Computed properties of Ba2Ca2Sn2As3P (Cm)

Ba2Ca2Sn2As3P was modelled from BaCaCdAs2 (Cmc21; itself a constructed crystal) by replacing Cd by Sn, then replacing 25% of the As by P in an ordered pattern.

HSE06: hybrid DFT (VASP), gave the structure
r2SCAN: meta-GGA DFT (VASP), relaxed for itself
MACE-MPA-0: machine-learned potential, relaxed for itself

Computing times, on virtual CPUs of a shared Intel Xeon server
Method | k-points | One run
HSE06 (VASP) | 3×2×3 | 4.5 min on 16 CPUs
r2SCAN (VASP) | 6×3×6 | 6 min on 4 CPUs
MACE-MPA-0 | n/a | under 1 s on 1 CPU
One run is the wall time to compute the 10-atom cell from scratch, at fixed geometry with those k-points, plus any analysis of its bands, orbitals and charges, which differs between methods. Semilocal runs correct the energies, forces and stresses of HSE06 (VASP) for a coarse k-mesh, and a single run's time leaves them out.

The formation energy's elemental references include orthorhombic P. The HSE06 k-mesh is coarse, which can put its gap about 0.1 eV off.

data_Ba2Ca2Sn2As3P
_symmetry_space_group_name_H-M 'Cm'
_symmetry_Int_Tables_number 8
_cell_length_a 17.769
_cell_length_b 4.095
_cell_length_c 8.241
_cell_angle_alpha 90
_cell_angle_beta 90.25
_cell_angle_gamma 90
loop_
_atom_site_label
_atom_site_fract_x
_atom_site_fract_y
_atom_site_fract_z
Ca1 0.9749 0 0.1618
Ca2 0.0237 0 0.665
P1 0.8233 0 0.0485
As1 0.1788 0 0.5533
As2 0.5269 0 0.9311
As3 0.4721 0 0.4301
Sn1 0.6213 0 0.3661
Sn2 0.3764 0 0.8691
Ba1 0.8214 0 0.4779
Ba2 0.1811 0 0.991

At 0 K, MACE-MPA-0 finds no imaginary vibration in a supercell of 80 atoms. Its HSE06 energy of mixing from BaCaSnAs2 and BaCaSnP2 in the Cmc21 structure is +6 meV/atom.

Method | Band gap (eV) | Formation energy (eV/atom) | Volume per atom (Å³) | Bulk modulus (GPa)
HSE06 | 1.05 | −0.951 | 29.98 | n/a
r2SCAN | 0.76 | −1.020 | 30.09 | n/a
MACE-MPA-0 | n/a | −0.853 | 30.42 | 35

In HSE06 the gap is indirect; the valence edge is mainly As p. Local-orbital LDA in the program SIESTA disagrees on the band gap, giving 0.34 eV. PBEsol in the program VASP disagrees on the band gap, giving 0.41 eV.